Relaxed structures: Zr3Nb2Sn3

In Zr3Nb2Sn3, one Sn atom in 12 was replaced by Cd or In. All runs used one cell of 32 atoms, in which the atoms and the lattice relaxed.

Zr3Nb2Sn3 (P63/mcm), relaxed in r2SCAN:
{"group": "P6_3/mcm", "cell": {"a": 8.373, "c": 5.626}, "sites": [["Nb", "4d", "1/3", "2/3", 0], ["Sn", "6g", 0, 0.3959, 0.75], ["Zr", "6g", 0, 0.2476, 0.25]]}

Zr3Nb2Sn3 (P63/mcm), relaxed in PBEsol:
{"group": "P6_3/mcm", "cell": {"a": 8.3, "c": 5.57}, "sites": [["Nb", "4d", "1/3", "2/3", 0], ["Sn", "6g", 0, 0.3965, 0.75], ["Zr", "6g", 0, 0.2463, 0.25]]}

Zr3Nb2Sn3 (P63/mcm), relaxed in r2SCAN+SOC:
{"group": "P6_3/mcm", "cell": {"a": 8.371, "c": 5.627}, "sites": [["Nb", "4d", "1/3", "2/3", 0], ["Sn", "6g", 0, 0.3958, 0.75], ["Zr", "6g", 0, 0.2477, 0.25]]}

Zr3Nb2Sn3 (P63/mcm), relaxed in HSE06:
{"group": "P6_3/mcm", "cell": {"a": 8.339, "c": 5.605}, "sites": [["Nb", "4d", "1/3", "2/3", 0], ["Sn", "6g", 0, 0.3959, 0.75], ["Zr", "6g", 0, 0.2477, 0.25]]}

Cd substituting for Sn in Zr3Nb2Sn3 (P63/mcm), 1 in 12, relaxed in r2SCAN:
{"group": "Amm2", "cell": {"a": 11.246, "b": 14.52, "c": 8.358}, "sites": [["Cd", "2b", 0.5, 0, 0.6006], ["Nb", "8f", 0.1249, 0.1666, 0.4996], ["Nb", "8f", 0.3752, 0.1679, 0.5], ["Sn", "2a", 0, 0, 0.604], ["Sn", "4c", 0.2531, 0, 0.3989], ["Sn", "4d", 0, 0.1979, 0.1975], ["Sn", "4e", 0.5, 0.197, 0.1971], ["Sn", "8f", 0.2499, 0.1976, 0.8019], ["Zr", "2a", 0, 0, 0.2486], ["Zr", "2b", 0.5, 0, 0.2483], ["Zr", "4c", 0.2505, 0, 0.7543], ["Zr", "4d", 0, 0.1241, 0.8755], ["Zr", "4e", 0.5, 0.1235, 0.8733], ["Zr", "8f", 0.2494, 0.1238, 0.1248]]}

Cd substituting for Sn in Zr3Nb2Sn3 (P63/mcm), 1 in 12, relaxed in PBEsol:
{"group": "Amm2", "cell": {"a": 11.129, "b": 14.399, "c": 8.284}, "sites": [["Cd", "2b", 0.5, 0, 0.5999], ["Nb", "8f", 0.125, 0.1666, 0.4997], ["Nb", "8f", 0.3754, 0.1677, 0.5003], ["Sn", "2a", 0, 0, 0.6031], ["Sn", "4c", 0.2531, 0, 0.3996], ["Sn", "4d", 0, 0.1982, 0.1978], ["Sn", "4e", 0.5, 0.1973, 0.1974], ["Sn", "8f", 0.2499, 0.198, 0.8017], ["Zr", "2a", 0, 0, 0.2468], ["Zr", "2b", 0.5, 0, 0.2463], ["Zr", "4c", 0.2505, 0, 0.7559], ["Zr", "4d", 0, 0.1234, 0.8761], ["Zr", "4e", 0.5, 0.123, 0.8735], ["Zr", "8f", 0.2494, 0.1231, 0.1241]]}

Cd substituting for Sn in Zr3Nb2Sn3 (P63/mcm), 1 in 12, relaxed in r2SCAN+SOC:
{"group": "Amm2", "cell": {"a": 11.247, "b": 14.519, "c": 8.356}, "sites": [["Cd", "2b", 0.5, 0, 0.6006], ["Nb", "8f", 0.1249, 0.1666, 0.4997], ["Nb", "8f", 0.3752, 0.1679, 0.5], ["Sn", "2a", 0, 0, 0.604], ["Sn", "4c", 0.2531, 0, 0.3989], ["Sn", "4d", 0, 0.1978, 0.1974], ["Sn", "4e", 0.5, 0.197, 0.1971], ["Sn", "8f", 0.25, 0.1975, 0.8019], ["Zr", "2a", 0, 0, 0.2485], ["Zr", "2b", 0.5, 0, 0.2482], ["Zr", "4c", 0.2506, 0, 0.7544], ["Zr", "4d", 0, 0.1242, 0.8753], ["Zr", "4e", 0.5, 0.1234, 0.8732], ["Zr", "8f", 0.2494, 0.1239, 0.1249]]}

Cd substituting for Sn in Zr3Nb2Sn3 (P63/mcm), 1 in 12, relaxed in HSE06:
{"group": "Amm2", "cell": {"a": 11.206, "b": 14.471, "c": 8.322}, "sites": [["Cd", "2b", 0.5, 0, 0.6002], ["Nb", "8f", 0.1249, 0.1667, 0.4995], ["Nb", "8f", 0.3749, 0.1682, 0.4999], ["Sn", "2a", 0, 0, 0.6035], ["Sn", "4c", 0.2531, 0, 0.3991], ["Sn", "4d", 0, 0.1979, 0.1973], ["Sn", "4e", 0.5, 0.1971, 0.1974], ["Sn", "8f", 0.25, 0.1975, 0.8019], ["Zr", "2a", 0, 0, 0.2479], ["Zr", "2b", 0.5, 0, 0.2473], ["Zr", "4c", 0.2504, 0, 0.7549], ["Zr", "4d", 0, 0.1243, 0.8751], ["Zr", "4e", 0.5, 0.1235, 0.8737], ["Zr", "8f", 0.2496, 0.1241, 0.1252]]}

In substituting for Sn in Zr3Nb2Sn3 (P63/mcm), 1 in 12, relaxed in r2SCAN:
{"group": "Amm2", "cell": {"a": 11.253, "b": 14.541, "c": 8.353}, "sites": [["In", "2b", 0.5, 0, 0.6013], ["Nb", "8f", 0.1249, 0.1666, 0.4998], ["Nb", "8f", 0.375, 0.1675, 0.4998], ["Sn", "2a", 0, 0, 0.6034], ["Sn", "4c", 0.2519, 0, 0.3983], ["Sn", "4d", 0, 0.1977, 0.1973], ["Sn", "4e", 0.5, 0.1974, 0.1974], ["Sn", "8f", 0.2499, 0.1975, 0.8022], ["Zr", "2a", 0, 0, 0.2467], ["Zr", "2b", 0.5, 0, 0.2445], ["Zr", "4c", 0.2494, 0, 0.7558], ["Zr", "4d", 0, 0.1243, 0.8749], ["Zr", "4e", 0.5, 0.1241, 0.8743], ["Zr", "8f", 0.2497, 0.1242, 0.1252]]}

In substituting for Sn in Zr3Nb2Sn3 (P63/mcm), 1 in 12, relaxed in PBEsol:
{"group": "Amm2", "cell": {"a": 11.139, "b": 14.424, "c": 8.276}, "sites": [["In", "2b", 0.5, 0, 0.6006], ["Nb", "8f", 0.1249, 0.1666, 0.4998], ["Nb", "8f", 0.3751, 0.1674, 0.4999], ["Sn", "2a", 0, 0, 0.6024], ["Sn", "4c", 0.2518, 0, 0.3991], ["Sn", "4d", 0, 0.198, 0.1976], ["Sn", "4e", 0.5, 0.1977, 0.1976], ["Sn", "8f", 0.2499, 0.1979, 0.802], ["Zr", "2a", 0, 0, 0.2445], ["Zr", "2b", 0.5, 0, 0.2425], ["Zr", "4c", 0.2493, 0, 0.7578], ["Zr", "4d", 0, 0.1238, 0.8752], ["Zr", "4e", 0.5, 0.1237, 0.8746], ["Zr", "8f", 0.2497, 0.1237, 0.1248]]}

In substituting for Sn in Zr3Nb2Sn3 (P63/mcm), 1 in 12, relaxed in r2SCAN+SOC:
{"group": "Amm2", "cell": {"a": 11.254, "b": 14.537, "c": 8.351}, "sites": [["In", "2b", 0.5, 0, 0.6014], ["Nb", "8f", 0.1249, 0.1666, 0.4998], ["Nb", "8f", 0.375, 0.1675, 0.4998], ["Sn", "2a", 0, 0, 0.6035], ["Sn", "4c", 0.2519, 0, 0.3982], ["Sn", "4d", 0, 0.1977, 0.1973], ["Sn", "4e", 0.5, 0.1974, 0.1974], ["Sn", "8f", 0.2499, 0.1975, 0.8022], ["Zr", "2a", 0, 0, 0.2469], ["Zr", "2b", 0.5, 0, 0.2446], ["Zr", "4c", 0.2494, 0, 0.7556], ["Zr", "4d", 0, 0.1244, 0.8748], ["Zr", "4e", 0.5, 0.1241, 0.8742], ["Zr", "8f", 0.2497, 0.1243, 0.1253]]}

In substituting for Sn in Zr3Nb2Sn3 (P63/mcm), 1 in 12, relaxed in HSE06:
{"group": "Amm2", "cell": {"a": 11.211, "b": 14.479, "c": 8.322}, "sites": [["In", "2b", 0.5, 0, 0.6015], ["Nb", "8f", 0.125, 0.1666, 0.4997], ["Nb", "8f", 0.3749, 0.1677, 0.4998], ["Sn", "2a", 0, 0, 0.6035], ["Sn", "4c", 0.2518, 0, 0.3982], ["Sn", "4d", 0, 0.1978, 0.1973], ["Sn", "4e", 0.5, 0.1975, 0.1976], ["Sn", "8f", 0.2499, 0.1975, 0.8021], ["Zr", "2a", 0, 0, 0.2472], ["Zr", "2b", 0.5, 0, 0.2448], ["Zr", "4c", 0.2494, 0, 0.7553], ["Zr", "4d", 0, 0.1243, 0.8749], ["Zr", "4e", 0.5, 0.1242, 0.8746], ["Zr", "8f", 0.2498, 0.1242, 0.1252]]}
